Relaxed structures from a DFT study of an adlayer of SiCl on Si-terminated TaSi2(10-12)

They can include metastable forms and reference structures, such as a clean host or a free molecule. Learned potentials proposed many of the starting structures, and made any amorphous part.

A slab (Cl17Si77Ta27), relaxed in rev-vdW-DF2 with the first 45 atoms held:
121
Lattice="14.3049 0 0 -4.6427 10.6756 0 0 0 25" pbc="T T F"
Si 10.787 1.638 6
Si 6.519 2.264 6.038
Si -0.298 5.197 6
Si 9.74 5.822 6.038
Si 2.923 8.755 6
Si -1.344 9.381 6.038
Si 13.721 0.529 6.488
Si 2.636 4.087 6.488
Si 5.857 7.646 6.488
Ta 8.317 0.564 6.88
Si 4.068 1.101 6.86
Ta 11.538 4.123 6.88
Si 7.289 4.66 6.86
Ta 0.454 7.681 6.88
Si 10.509 8.218 6.86
Ta 0.257 3.004 7.31
Ta 3.478 6.563 7.31
Ta 6.698 10.121 7.31
Ta 1.67 0.107 7.74
Ta 4.891 3.665 7.74
Ta 8.112 7.224 7.74
Si 9.069 3.049 7.759
Si -2.015 6.607 7.759
Si 1.205 10.166 7.759
Si 12.182 1.921 8.132
Si 1.098 5.48 8.132
Si 4.319 9.038 8.132
Si 6.761 2.045 8.581
Si 2.493 2.671 8.62
Si 9.981 5.604 8.581
Si 5.714 6.229 8.62
Si -1.103 9.162 8.581
Si 8.935 9.788 8.62
Si 9.695 0.936 9.069
Si -1.389 4.494 9.069
Si 1.831 8.053 9.069
Si 0.042 1.508 9.442
Si 3.263 5.067 9.442
Si 6.483 8.625 9.442
Ta 4.291 0.971 9.461
Ta 7.512 4.53 9.461
Ta 10.733 8.088 9.461
Ta 10.536 3.411 9.891
Ta -0.548 6.97 9.891
Ta 2.672 10.528 9.891
Si 5.038 3.449 10.31
Ta 0.857 4.085 10.318
Si 8.289 7.05 10.331
Si -2.808 10.571 10.318
Ta 11.947 0.496 10.411
Ta 4.09 7.635 10.366
Si 8.187 2.31 10.691
Si 11.404 5.874 10.721
Si 0.325 9.413 10.697
Si 2.737 2.493 11.156
Si 12.754 3.106 11.196
Si 6.014 6.034 11.153
Si 1.688 6.595 11.179
Si 9.183 9.543 11.175
Si 4.898 10.221 11.211
Si 5.711 1.292 11.589
Si 8.911 4.939 11.601
Si -2.208 8.422 11.644
Ta 0.279 1.436 12.023
Ta 6.687 8.529 11.994
Si 10.394 1.887 12.105
Ta 3.574 5.006 12.114
Si -0.794 5.532 12.214
Si 2.425 9.046 12.196
Ta 3.361 0.244 12.396
Ta 6.489 3.753 12.41
Ta 9.73 7.322 12.565
Ta 0.021 8.004 12.805
Ta 7.857 0.861 12.865
Si 0.836 3.88 12.948
Ta 11.108 4.468 12.868
Si 4.273 7.471 13.023
Si 12.394 0.441 13.193
Si 4.213 2.625 13.206
Si 7.475 6.245 13.246
Si -3.653 9.953 13.185
Si 8.857 3.263 13.368
Si 2.051 6.715 13.815
Si 4.897 9.657 13.826
Si 1.006 10.301 13.848
Si -1.219 2.996 13.89
Si 1.966 1.686 14.012
Si 5.438 5.52 14.029
Si -2.168 6.78 13.98
Si 8.062 8.856 14.129
Si 2.663 4.058 14.352
Si -1.486 9.349 14.44
Si 6.454 2.351 14.664
Si 10.456 8.417 14.933
Si 9.021 1.476 15.078
Si 9.684 4.886 15.136
Si 11.399 1.387 15.194
Cl 1.321 1.333 15.931
Cl 7.137 8.171 15.854
Si 8.04 3.491 15.975
Si -0.939 6.272 16.006
Si 1.628 9.384 16.029
Si -0.87 3.933 16.117
Cl 5.403 5.405 16.093
Si 1.247 7.094 16.094
Si 4.01 9.286 16.064
Cl 5.013 1.924 16.16
Si 11.181 3.47 16.353
Cl 2.558 4.201 16.383
Cl -1.166 9.695 16.465
Cl 9.645 6.3 16.69
Cl 10.097 9.196 16.831
Cl 12.208 0.436 16.872
Cl 8.917 0.533 17.165
Cl 4.631 8.129 17.664
Cl -1.707 6.687 17.902
Cl -0.123 3.346 17.975
Cl 7.528 3.635 17.974
Cl 1.442 10.079 18.011
Cl 1.726 6.621 18.092
Cl 10.765 3.259 18.383

A slab (Cl18Si78Ta27), relaxed in rev-vdW-DF2 with the first 45 atoms held:
123
Lattice="14.3049 0 0 -4.6427 10.6756 0 0 0 25" pbc="T T F"
Si 10.787 1.638 6
Si 6.519 2.264 6.038
Si -0.298 5.197 6
Si 9.74 5.822 6.038
Si 2.923 8.755 6
Si -1.344 9.381 6.038
Si 13.721 0.529 6.488
Si 2.636 4.087 6.488
Si 5.857 7.646 6.488
Ta 8.317 0.564 6.88
Si 4.068 1.101 6.86
Ta 11.538 4.123 6.88
Si 7.289 4.66 6.86
Ta 0.454 7.681 6.88
Si 10.509 8.218 6.86
Ta 0.257 3.004 7.31
Ta 3.478 6.563 7.31
Ta 6.698 10.121 7.31
Ta 1.67 0.107 7.74
Ta 4.891 3.665 7.74
Ta 8.112 7.224 7.74
Si 9.069 3.049 7.759
Si -2.015 6.607 7.759
Si 1.205 10.166 7.759
Si 12.182 1.921 8.132
Si 1.098 5.48 8.132
Si 4.319 9.038 8.132
Si 6.761 2.045 8.581
Si 2.493 2.671 8.62
Si 9.981 5.604 8.581
Si 5.714 6.229 8.62
Si -1.103 9.162 8.581
Si 8.935 9.788 8.62
Si 9.695 0.936 9.069
Si -1.389 4.494 9.069
Si 1.831 8.053 9.069
Si 0.042 1.508 9.442
Si 3.263 5.067 9.442
Si 6.483 8.625 9.442
Ta 4.291 0.971 9.461
Ta 7.512 4.53 9.461
Ta 10.733 8.088 9.461
Ta 10.536 3.411 9.891
Ta -0.548 6.97 9.891
Ta 2.672 10.528 9.891
Si 5.067 3.44 10.32
Ta 0.86 4.07 10.291
Si 8.281 6.993 10.306
Ta 4.076 7.623 10.303
Si -2.784 10.544 10.348
Ta 11.929 0.525 10.427
Si 8.188 2.301 10.745
Si 0.325 9.412 10.683
Si 11.359 5.876 10.759
Si 5.988 6.038 11.114
Si 9.137 9.557 11.086
Si 2.706 2.409 11.156
Si 12.735 3.093 11.197
Si 1.685 6.597 11.175
Si 4.898 10.218 11.198
Si 5.744 1.262 11.611
Si -2.184 8.38 11.624
Si 8.927 4.849 11.684
Ta 0.254 1.41 11.999
Ta 6.719 8.54 12.013
Ta 3.534 4.971 12.129
Si -0.826 5.563 12.119
Si 2.464 9.044 12.099
Si 10.322 1.957 12.184
Ta 6.527 3.807 12.43
Ta 9.675 7.403 12.442
Ta 3.365 0.15 12.6
Ta 0.056 8.044 12.81
Si 0.834 3.99 12.857
Si 4.252 7.487 12.9
Ta 7.918 0.917 12.969
Ta 11.133 4.469 13.008
Si -3.739 9.812 13.042
Si 4.282 2.683 13.134
Si 12.253 0.331 13.249
Si 7.441 6.277 13.19
Si 5.002 9.655 13.707
Si -1.072 2.852 13.756
Si 2.098 6.737 13.809
Si 8.831 3.276 13.851
Si 1.186 10.156 13.932
Si 1.752 1.676 14.031
Si 5.361 5.603 13.975
Si -1.781 6.531 14.128
Si 8.516 8.96 14.27
Si 2.598 3.915 14.371
Si 6.274 2.253 14.526
Si -1.928 8.958 14.536
Si 9.736 6.059 14.617
Si 4.236 1.012 14.917
Si 11.246 1.156 15.316
Si 11.434 3.485 15.385
Si 8.912 0.931 15.512
Cl 7.25 8.147 15.762
Cl 0.857 1.035 15.874
Cl 4.886 6.038 15.944
Si 4.196 9.347 15.94
Si 8.505 4.572 16.014
Si 1.834 9.187 16.028
Si 10.263 9.277 15.961
Si -0.73 3.685 16.102
Si -0.58 5.998 16.16
Si 1.567 6.902 16.168
Cl 6.211 3.187 16.401
Cl 2.439 4.094 16.419
Cl 10.417 7.063 16.514
Cl -1.086 9.017 16.522
Cl 3.773 1.359 16.899
Cl 12.042 0.445 17.096
Cl 10.307 4.069 17.26
Cl 8.586 1.602 17.504
Cl 7.656 5.535 17.696
Cl 4.933 8.807 17.809
Cl 1.552 10.059 17.899
Cl -0.334 2.982 18.026
Cl -4.088 9.633 18.044
Cl -1.28 6.246 18.124
Cl 2.285 6.635 18.134

A slab (Cl18Si78Ta27), relaxed in rev-vdW-DF2 with the first 45 atoms held:
123
Lattice="14.3049 0 0 -4.6427 10.6756 0 0 0 25" pbc="T T F"
Si 10.787 1.638 6
Si 6.519 2.264 6.038
Si -0.298 5.197 6
Si 9.74 5.822 6.038
Si 2.923 8.755 6
Si -1.344 9.381 6.038
Si 13.721 0.529 6.488
Si 2.636 4.087 6.488
Si 5.857 7.646 6.488
Ta 8.317 0.564 6.88
Si 4.068 1.101 6.86
Ta 11.538 4.123 6.88
Si 7.289 4.66 6.86
Ta 0.454 7.681 6.88
Si 10.509 8.218 6.86
Ta 0.257 3.004 7.31
Ta 3.478 6.563 7.31
Ta 6.698 10.121 7.31
Ta 1.67 0.107 7.74
Ta 4.891 3.665 7.74
Ta 8.112 7.224 7.74
Si 9.069 3.049 7.759
Si -2.015 6.607 7.759
Si 1.205 10.166 7.759
Si 12.182 1.921 8.132
Si 1.098 5.48 8.132
Si 4.319 9.038 8.132
Si 6.761 2.045 8.581
Si 2.493 2.671 8.62
Si 9.981 5.604 8.581
Si 5.714 6.229 8.62
Si -1.103 9.162 8.581
Si 8.935 9.788 8.62
Si 9.695 0.936 9.069
Si -1.389 4.494 9.069
Si 1.831 8.053 9.069
Si 0.042 1.508 9.442
Si 3.263 5.067 9.442
Si 6.483 8.625 9.442
Ta 4.291 0.971 9.461
Ta 7.512 4.53 9.461
Ta 10.733 8.088 9.461
Ta 10.536 3.411 9.891
Ta -0.548 6.97 9.891
Ta 2.672 10.528 9.891
Si 5.05 3.44 10.316
Ta 0.868 4.063 10.303
Si 8.289 7.002 10.313
Ta 4.077 7.622 10.308
Si -2.776 10.558 10.334
Ta 11.937 0.528 10.42
Si 8.171 2.304 10.707
Si 0.323 9.409 10.687
Si 11.359 5.866 10.775
Si 5.998 6.044 11.132
Si 9.162 9.56 11.08
Si 2.744 2.426 11.206
Si 12.733 3.107 11.197
Si 1.677 6.59 11.181
Si 4.912 10.212 11.188
Si -2.187 8.398 11.618
Si 5.707 1.288 11.664
Si 8.921 4.859 11.68
Ta 0.263 1.435 11.965
Ta 6.757 8.559 12.039
Si 10.331 1.928 12.127
Ta 3.534 4.96 12.15
Si -0.823 5.577 12.145
Si 2.459 9.055 12.132
Ta 6.527 3.8 12.388
Ta 9.714 7.381 12.449
Ta 3.31 0.118 12.572
Ta 0.044 8.073 12.844
Ta 7.941 0.868 12.856
Si 0.798 3.964 12.875
Si 4.25 7.487 12.891
Ta 11.107 4.456 13.048
Si -3.796 9.826 13.058
Si 12.298 0.383 13.197
Si 7.436 6.321 13.196
Si 4.388 2.71 13.261
Si 8.767 3.211 13.742
Si 5.011 9.637 13.708
Si -1.151 2.843 13.767
Si 2.085 6.703 13.787
Si 1.135 10.334 13.91
Si 1.755 1.66 14.022
Si 5.37 5.614 14.042
Si -1.814 6.539 14.133
Si 8.589 8.965 14.228
Si 2.568 3.937 14.373
Si -1.965 8.962 14.545
Si 9.68 5.987 14.66
Si 4.174 1.163 14.925
Si 6.91 3.937 15.037
Si 11.2 1.197 15.232
Si 8.841 1.063 15.404
Si 11.264 3.582 15.51
Cl 0.694 1.01 15.757
Si 4.139 9.453 15.898
Cl 4.666 6.069 15.979
Si 10.245 9.142 15.997
Si 1.777 9.197 15.954
Si -0.825 3.609 16.074
Si 1.538 6.903 16.143
Si 7.859 5.721 16.159
Si -0.596 5.939 16.161
Cl 7.262 7.789 16.197
Cl 2.338 4.041 16.421
Cl 5.946 2.862 16.512
Cl -1.085 8.929 16.517
Cl 10.554 7.038 16.639
Cl 11.979 0.289 16.931
Cl 3.528 1.228 16.889
Cl 10.329 4.076 17.317
Cl 8.593 1.657 17.416
Cl 4.798 8.929 17.794
Cl 1.498 10.107 17.813
Cl -0.44 2.869 17.985
Cl -4.154 9.678 18.031
Cl 2.265 6.649 18.108
Cl 7.637 5.445 18.206
Cl -1.174 6.171 18.163

A slab (Cl18Si78Ta27), relaxed in rev-vdW-DF2 with the first 45 atoms held:
123
Lattice="14.3049 0 0 -4.6427 10.6756 0 0 0 25" pbc="T T F"
Si 10.787 1.638 6
Si 6.519 2.264 6.038
Si -0.298 5.197 6
Si 9.74 5.822 6.038
Si 2.923 8.755 6
Si -1.344 9.381 6.038
Si 13.721 0.529 6.488
Si 2.636 4.087 6.488
Si 5.857 7.646 6.488
Ta 8.317 0.564 6.88
Si 4.068 1.101 6.86
Ta 11.538 4.123 6.88
Si 7.289 4.66 6.86
Ta 0.454 7.681 6.88
Si 10.509 8.218 6.86
Ta 0.257 3.004 7.31
Ta 3.478 6.563 7.31
Ta 6.698 10.121 7.31
Ta 1.67 0.107 7.74
Ta 4.891 3.665 7.74
Ta 8.112 7.224 7.74
Si 9.069 3.049 7.759
Si -2.015 6.607 7.759
Si 1.205 10.166 7.759
Si 12.182 1.921 8.132
Si 1.098 5.48 8.132
Si 4.319 9.038 8.132
Si 6.761 2.045 8.581
Si 2.493 2.671 8.62
Si 9.981 5.604 8.581
Si 5.714 6.229 8.62
Si -1.103 9.162 8.581
Si 8.935 9.788 8.62
Si 9.695 0.936 9.069
Si -1.389 4.494 9.069
Si 1.831 8.053 9.069
Si 0.042 1.508 9.442
Si 3.263 5.067 9.442
Si 6.483 8.625 9.442
Ta 4.291 0.971 9.461
Ta 7.512 4.53 9.461
Ta 10.733 8.088 9.461
Ta 10.536 3.411 9.891
Ta -0.548 6.97 9.891
Ta 2.672 10.528 9.891
Si 5.046 3.443 10.292
Ta 0.865 4.066 10.3
Si 8.277 7.007 10.324
Ta 4.076 7.626 10.298
Ta 11.936 0.528 10.442
Si -2.775 10.552 10.353
Si 8.189 2.301 10.722
Si 0.325 9.417 10.681
Si 11.354 5.874 10.788
Si 5.986 6.056 11.113
Si 9.153 9.558 11.113
Si 2.703 2.396 11.161
Si 12.738 3.102 11.215
Si 1.671 6.606 11.175
Si 4.909 10.212 11.195
Si 5.746 1.266 11.605
Si 8.957 4.88 11.624
Si -2.198 8.387 11.644
Ta 0.254 1.416 12.009
Ta 6.731 8.527 12.043
Ta 3.491 4.965 12.094
Si -0.822 5.571 12.144
Si 2.465 9.049 12.096
Si 10.336 1.952 12.175
Ta 6.522 3.821 12.358
Ta 9.65 7.379 12.501
Ta 3.401 0.16 12.624
Ta 0.059 8.056 12.812
Ta 7.926 0.918 12.945
Si 0.804 3.96 12.877
Si 4.255 7.491 12.883
Si 4.3 2.703 13.123
Ta 11.144 4.48 13.065
Si -3.7 9.827 13.066
Si 12.234 0.357 13.282
Si 7.422 6.182 13.296
Si 8.816 3.389 13.616
Si 5.016 9.677 13.711
Si -1.128 2.842 13.817
Si 2.099 6.733 13.791
Si 5.264 5.548 13.906
Si 1.207 10.145 13.93
Si 1.779 1.659 14.049
Si -1.738 6.559 14.176
Si 8.654 9.031 14.287
Si 2.599 3.917 14.351
Si 6.392 2.38 14.508
Si -1.904 8.972 14.558
Si 9.819 6.009 14.736
Si 4.384 1.103 14.938
Si 11.188 1.261 15.314
Si 8.835 1.012 15.513
Si 11.254 3.628 15.569
Si 7.717 5.966 15.825
Cl 1.004 1.046 15.926
Cl 4.786 6.128 15.884
Cl 7.324 8.2 15.95
Si 4.182 9.416 15.936
Si 1.821 9.182 16.049
Si -0.828 3.638 16.122
Si -3.968 9.177 16.073
Cl 6.565 3.583 16.238
Si -0.526 5.953 16.189
Si 1.606 6.884 16.159
Cl 2.423 4.09 16.399
Cl -1.065 9.144 16.541
Cl 10.603 7.059 16.717
Cl 4.035 1.53 16.926
Cl 11.994 0.472 17.059
Cl 10.213 4.067 17.338
Cl 8.455 1.594 17.502
Cl 4.92 8.88 17.806
Cl 7.533 5.902 17.923
Cl -0.361 2.943 18.028
Cl 1.56 9.971 17.962
Cl 2.381 6.622 18.106
Cl -4.161 9.695 18.112
Cl -1.095 6.268 18.181
